Relaxed structures: Fm-3m Ag(110) on Fd-3m MgAl2O4(110)

4 cells of Ag(110) on 1 of MgAl2O4(110), with [1-10] along [1-10]; the film is strained by −1.3% and −1.3% in the plane and +1.4% along its normal. The learned potential PET-MAD placed the film on the substrate, for up to three pairs of terminations. DFT then relaxed up to 6 Å on each side of the interface, with the rest of the substrate held and the rest of the film rigid, and the same atoms of each slab alone.

The interface (Ag32Al28Mg14O56), relaxed in r2SCAN+rVV10:
130
Lattice="5.7005 0 0 0 8.0617 0 0 0 44.8" pbc="T T F"
O 3.697 4.549 6.579
O 2.929 1.198 6.784
Al 3.006 3.001 6.912
O 1.476 2.97 7.841
Mg 5.477 4.125 7.83
Mg 2.95 5.984 7.777
O 1.402 7.169 7.987
Al 1.571 0.89 8.058
O 4.378 7.204 8.095
Al 4.166 0.88 8.2
O 4.21 2.736 8.243
O 0.067 0.906 9.118
Al 0.059 6.991 9.27
O 2.78 1.151 9.401
Al 2.868 3.035 9.546
O 2.862 4.902 9.526
O 0.004 5.119 9.499
Mg 0.008 1.99 10.782
O 1.563 3.14 10.84
Al 1.419 5.048 10.806
Al 4.286 5.063 10.82
O 1.259 6.923 10.811
O 4.456 6.942 10.831
O 4.139 3.13 10.892
Mg 2.849 7.974 10.886
O 2.85 4.93 12.094
O 0 5.147 12.094
Al 2.85 3.023 12.247
Al 0 7.054 12.247
O 0 0.899 12.4
O 2.85 1.116 12.4
Al 1.425 1.008 13.672
Al 4.275 1.008 13.672
O 1.578 2.915 13.672
O 4.122 2.915 13.672
Mg 0 4.031 13.672
Mg 2.85 6.046 13.672
O 1.272 7.162 13.672
O 4.429 7.162 13.672
O 0 0.899 14.944
O 2.85 1.116 14.944
Al 2.85 3.023 15.097
Al 0 7.054 15.097
O 2.85 4.93 15.251
O 0 5.147 15.251
Mg 2.85 0 16.522
Mg 0 2.015 16.522
O 1.578 3.131 16.522
O 4.122 3.131 16.522
Al 1.425 5.039 16.522
Al 4.275 5.039 16.522
O 1.272 6.946 16.522
O 4.429 6.946 16.522
O 2.85 4.93 17.794
O 0 5.147 17.794
Al 2.85 3.023 17.948
Al 0 7.054 17.948
O 0 0.899 18.101
O 2.85 1.116 18.101
Al 1.425 1.008 19.373
Al 4.275 1.008 19.373
O 1.578 2.915 19.373
O 4.122 2.915 19.373
Mg 0 4.031 19.373
Mg 2.85 6.046 19.373
O 1.272 7.162 19.373
O 4.429 7.162 19.373
O 0 0.899 20.645
O 2.85 1.116 20.645
Al 2.85 3.023 20.798
Al 0 7.054 20.798
O 2.85 4.93 20.951
O 0 5.147 20.951
Mg 0 2.019 22.229
O 1.57 3.146 22.208
O 4.13 3.146 22.208
Al 1.422 5.05 22.231
Al 4.279 5.05 22.231
O 1.252 6.932 22.218
O 4.449 6.932 22.218
Mg 2.85 7.986 22.166
O 2.85 4.928 23.511
O 0 5.11 23.55
O 2.85 1.172 23.638
Al 2.85 3.062 23.59
Al 0 6.999 23.749
O 0 0.95 23.873
Al 1.532 0.915 24.889
Al 4.169 0.915 24.888
O 1.532 2.832 25.049
O 4.169 2.832 25.048
O 1.342 7.22 24.964
O 4.359 7.22 24.963
Mg 0 4.026 25.177
Mg 2.851 6.073 25.165
O 2.851 1.091 26.228
Al 2.851 2.947 26.349
O 2.854 4.693 26.502
Ag 1.393 0.8 28.206
Ag 4.314 0.8 28.204
Ag 1.364 5.01 28.199
Ag 4.344 5.01 28.198
Ag 2.854 2.891 29.432
Ag 0.004 2.898 29.46
Ag 0.004 6.935 29.656
Ag 2.854 6.93 29.672
Ag 1.425 0.924 31.063
Ag 4.284 0.924 31.063
Ag 1.425 4.876 31.061
Ag 4.284 4.876 31.061
Ag 0.004 2.901 32.506
Ag 2.854 2.904 32.506
Ag 0.004 6.932 32.54
Ag 2.854 6.931 32.524
Ag 1.43 0.887 33.994
Ag 4.28 0.887 33.994
Ag 1.43 4.918 33.994
Ag 4.28 4.918 33.994
Ag 0.008 2.902 35.442
Ag 2.858 2.902 35.442
Ag 0.008 6.933 35.442
Ag 2.858 6.933 35.442
Ag 1.431 0.886 36.947
Ag 4.281 0.886 36.947
Ag 1.431 4.917 36.947
Ag 4.281 4.917 36.947
Ag 0.004 2.901 38.304
Ag 2.854 2.901 38.304
Ag 0.004 6.932 38.304
Ag 2.854 6.932 38.304

The strained slab of Fm-3m Ag(110) alone (Ag32), relaxed in r2SCAN+rVV10:
32
Lattice="5.7005 0 0 0 8.0617 0 0 0 24" pbc="T T F"
Ag 1.426 0.884 6.954
Ag 4.277 0.885 6.954
Ag 1.425 4.921 6.953
Ag 4.276 4.919 6.953
Ag 0.003 2.902 8.311
Ag 2.852 2.902 8.31
Ag 0.002 6.933 8.318
Ag 2.854 6.933 8.315
Ag 1.428 0.886 9.824
Ag 4.278 0.888 9.825
Ag 1.429 4.916 9.825
Ag 4.279 4.915 9.825
Ag 0.002 2.901 11.269
Ag 2.852 2.901 11.269
Ag 0.002 6.931 11.269
Ag 2.852 6.932 11.269
Ag 1.426 0.885 12.737
Ag 4.277 0.885 12.737
Ag 1.426 4.915 12.737
Ag 4.277 4.915 12.737
Ag 0.005 2.9 14.185
Ag 2.855 2.9 14.185
Ag 0.005 6.93 14.185
Ag 2.855 6.93 14.185
Ag 1.428 0.884 15.69
Ag 4.278 0.884 15.69
Ag 1.428 4.915 15.69
Ag 4.278 4.915 15.69
Ag 0.001 2.899 17.047
Ag 2.851 2.899 17.047
Ag 0.001 6.93 17.047
Ag 2.851 6.93 17.047
